Relaxed structures: Fm-3m Pt(111) on P63/mmc Ti3Al(0001)

4 cells of Pt(111) on 1 of Ti3Al(0001), with [01-1] along [11-20]; the film is strained by +3.1% and +3.1% in the plane and −3.7% along its normal. The learned potential PET-MAD placed the film on the substrate, for up to three pairs of terminations. DFT then relaxed up to 6 Å on each side of the interface, with the rest of the substrate held and the rest of the film rigid, and the same atoms of each slab alone.

The interface (5 Al, 24 Pt and 15 Ti atoms), relaxed in r2SCAN+rVV10:
44
Lattice="5.7405 0 0 -2.8702 4.9714 0 0 0 35.84" pbc="T T F"
Al -0.004 3.312 6.77
Ti 1.517 0.874 6.876
Ti 4.214 0.877 6.87
Ti 2.867 3.208 6.873
Ti 0.002 1.684 9.099
Ti -1.413 4.133 9.101
Ti 1.416 4.131 9.098
Al 2.871 1.658 9.155
Ti 1.465 0.846 11.44
Ti 4.276 0.846 11.44
Al 0 3.314 11.44
Ti 2.87 3.28 11.44
Al 2.868 1.658 13.744
Ti -0.003 1.694 13.763
Ti -1.407 4.126 13.761
Ti 1.4 4.125 13.763
Ti 1.456 0.845 16.009
Ti 4.273 0.845 16.014
Ti 2.865 3.285 16.009
Al -0.006 3.315 16.064
Pt 1.435 2.482 18.092
Pt 4.303 2.482 18.087
Pt -0.001 4.97 18.086
Pt 2.871 4.967 18.071
Pt 1.441 0.824 20.375
Pt 4.308 0.822 20.373
Pt 0.002 3.308 20.374
Pt 2.873 3.304 20.375
Pt 0.001 1.649 22.572
Pt 2.873 1.65 22.576
Pt -1.435 4.137 22.571
Pt 1.437 4.137 22.572
Pt 2.858 0.001 24.729
Pt 5.728 0.001 24.729
Pt 1.423 2.487 24.729
Pt 4.293 2.487 24.729
Pt 1.422 0.832 26.892
Pt 4.292 0.832 26.892
Pt -0.013 3.317 26.892
Pt 2.857 3.317 26.892
Pt -0.015 1.664 29.091
Pt 2.855 1.664 29.091
Pt -1.45 4.15 29.091
Pt 1.42 4.15 29.091

The slab of P63/mmc Ti3Al(0001) alone (5 Al and 15 Ti atoms), relaxed in r2SCAN+rVV10:
20
Lattice="5.7405 0 0 -2.8702 4.9714 0 0 0 22.4" pbc="T T F"
Al -0.004 3.312 6.528
Ti 1.517 0.874 6.634
Ti 4.214 0.877 6.628
Ti 2.867 3.208 6.631
Ti 0.002 1.684 8.857
Al 2.871 1.658 8.913
Ti -1.413 4.133 8.859
Ti 1.416 4.131 8.856
Ti 1.465 0.846 11.198
Ti 4.276 0.846 11.198
Al 0 3.314 11.198
Ti 2.87 3.28 11.198
Ti 0.002 1.686 13.54
Al 2.872 1.656 13.491
Ti -1.411 4.129 13.539
Ti 1.412 4.127 13.54
Ti 1.478 0.856 15.746
Ti 2.868 3.262 15.747
Ti 4.261 0.855 15.756
Al -0.001 3.315 15.859

The strained slab of Fm-3m Pt(111) alone (24 Pt atoms), relaxed in r2SCAN+rVV10:
24
Lattice="5.7405 0 0 -2.8702 4.9714 0 0 0 24" pbc="T T F"
Pt -1.424 2.471 6.579
Pt 1.446 2.471 6.579
Pt -2.86 4.957 6.579
Pt 0.011 4.957 6.579
Pt 1.446 0.811 8.781
Pt 4.316 0.811 8.781
Pt 0.011 3.296 8.781
Pt 2.881 3.296 8.781
Pt -0.006 1.648 10.933
Pt 2.864 1.648 10.933
Pt -1.441 4.133 10.933
Pt 1.429 4.133 10.933
Pt 1.425 2.478 13.084
Pt 4.296 2.478 13.084
Pt -0.01 4.964 13.084
Pt 2.861 4.964 13.084
Pt 1.424 0.823 15.247
Pt 4.295 0.823 15.247
Pt -0.011 3.309 15.247
Pt 2.86 3.309 15.247
Pt -0.012 1.656 17.446
Pt 2.858 1.656 17.446
Pt -1.448 4.142 17.446
Pt 1.423 4.142 17.446
